Relaxed crystal structures

BaMg2As2 (P-3m1), relaxed in r2SCAN:
{"group": "P-3m1", "cell": {"a": 4.486, "c": 7.755}, "sites": [["Ba", "1a", 0, 0, 0], ["Mg", "2d", "1/3", "2/3", 0.3775], ["As", "2d", "1/3", "2/3", 0.7258]]}

BaMg2Sb2 (P-3m1), relaxed in r2SCAN:
{"group": "P-3m1", "cell": {"a": 4.792, "c": 8.189}, "sites": [["Ba", "1a", 0, 0, 0], ["Mg", "2d", "1/3", "2/3", 0.3768], ["Sb", "2d", "1/3", "2/3", 0.7307]]}

RaMg2As2 (P-3m1), relaxed in r2SCAN:
{"group": "P-3m1", "cell": {"a": 4.519, "c": 7.963}, "sites": [["Ra", "1a", 0, 0, 0], ["Mg", "2d", "1/3", "2/3", 0.3806], ["As", "2d", "1/3", "2/3", 0.7193]]}

SrMg2As2 (P-3m1), relaxed in r2SCAN:
{"group": "P-3m1", "cell": {"a": 4.414, "c": 7.416}, "sites": [["Sr", "1a", 0, 0, 0], ["Mg", "2d", "1/3", "2/3", 0.3717], ["As", "2d", "1/3", "2/3", 0.7373]]}

Ag2MgTe2 (P-3m1), relaxed in r2SCAN:
{"group": "P-3m1", "cell": {"a": 4.413, "c": 7.494}, "sites": [["Mg", "1a", 0, 0, 0], ["Ag", "2d", "1/3", "2/3", 0.408], ["Te", "2d", "1/3", "2/3", 0.7879]]}

Cu2MgTe2 (P-3m1), relaxed in r2SCAN:
{"group": "P-3m1", "cell": {"a": 4.196, "c": 7.157}, "sites": [["Mg", "1a", 0, 0, 0], ["Cu", "2d", "1/3", "2/3", 0.4071], ["Te", "2d", "1/3", "2/3", 0.764]]}

MgTe (P63/mmc), relaxed in r2SCAN:
{"group": "P6_3/mmc", "cell": {"a": 4.21, "c": 6.862}, "sites": [["Mg", "2a", 0, 0, 0], ["Te", "2c", "1/3", "2/3", 0.25]]}
